Relaxed point defects in SrTiO3 (I4/mcm)

Each is one defect in a periodic cell, named by the atoms that it adds and removes. Nearby atoms may have rearranged, and its site needn't be the most stable one. Unless it was free, the lattice is the bulk crystal's, which may come from another functional.

One Sr vacancy (O36Sr11Ti12, charge -2), loosely relaxed in r2SCAN:
59
Lattice="8.2773 -2.7591 -3.9134 2.7591 8.2773 -3.9134 8.2773 2.7591 3.9134" pbc="T T T"
Sr 11.032 2.762 -5.87
O 11.051 5.446 -5.882
Sr 8.289 5.523 -5.889
Sr 13.79 5.533 -5.879
O 9.615 1.33 -3.994
O 6.772 1.512 -3.959
Ti 11.024 5.572 -3.961
Ti 8.284 -2.719 -3.904
Ti 10.997 0.001 -3.9
O 12.34 1.459 -3.913
Ti 8.288 2.727 -3.886
Ti 13.783 2.759 -3.913
O 9.751 4.054 -3.931
O 7.002 4.242 -3.926
O 12.506 4.218 -3.92
Ti 5.527 5.521 -3.935
Ti 16.561 5.533 -3.916
O 4.046 6.799 -3.933
O 9.534 6.779 -3.882
O 15.092 6.813 -3.926
O 6.798 6.998 -3.894
O 17.849 6.984 -3.93
O 12.377 6.941 -3.839
O 5.435 -0.001 -1.963
O 11.103 -0.011 -1.966
Sr 13.796 0.016 -1.96
Sr 5.526 2.744 -1.95
Sr 11.029 2.75 -1.976
O 2.793 2.763 -1.967
O 8.289 2.85 -1.961
O 13.802 2.779 -1.964
O 5.507 5.503 -1.966
Sr 8.269 5.521 -1.953
O 11.004 5.495 -1.964
Sr 13.784 5.534 -1.984
O 16.54 5.519 -1.967
O 8.28 8.279 -1.961
Sr 11.041 8.279 -1.976
O 13.822 8.304 -1.962
O 1.507 1.256 -0.063
O 15.225 1.428 -0.068
Ti 5.544 0.015 -0.032
Ti 11.001 0.01 -0.047
O 12.502 1.295 -0.014
O 4.224 1.462 -0.002
O 9.771 1.499 0.034
Ti 8.27 2.721 -0.031
Ti 13.839 2.75 0.025
O 12.32 4.045 -0.024
O 6.817 4.06 0.002
O 9.565 4.24 0.028
Ti 11.039 5.5 -0.018
O 6.991 6.809 -0.005
O 12.523 6.795 -0.027
O 9.755 6.994 -0.001
O 6.939 1.343 0.058
Sr 11.048 2.758 1.937
O 8.286 2.745 1.951
Sr 8.275 5.503 1.959
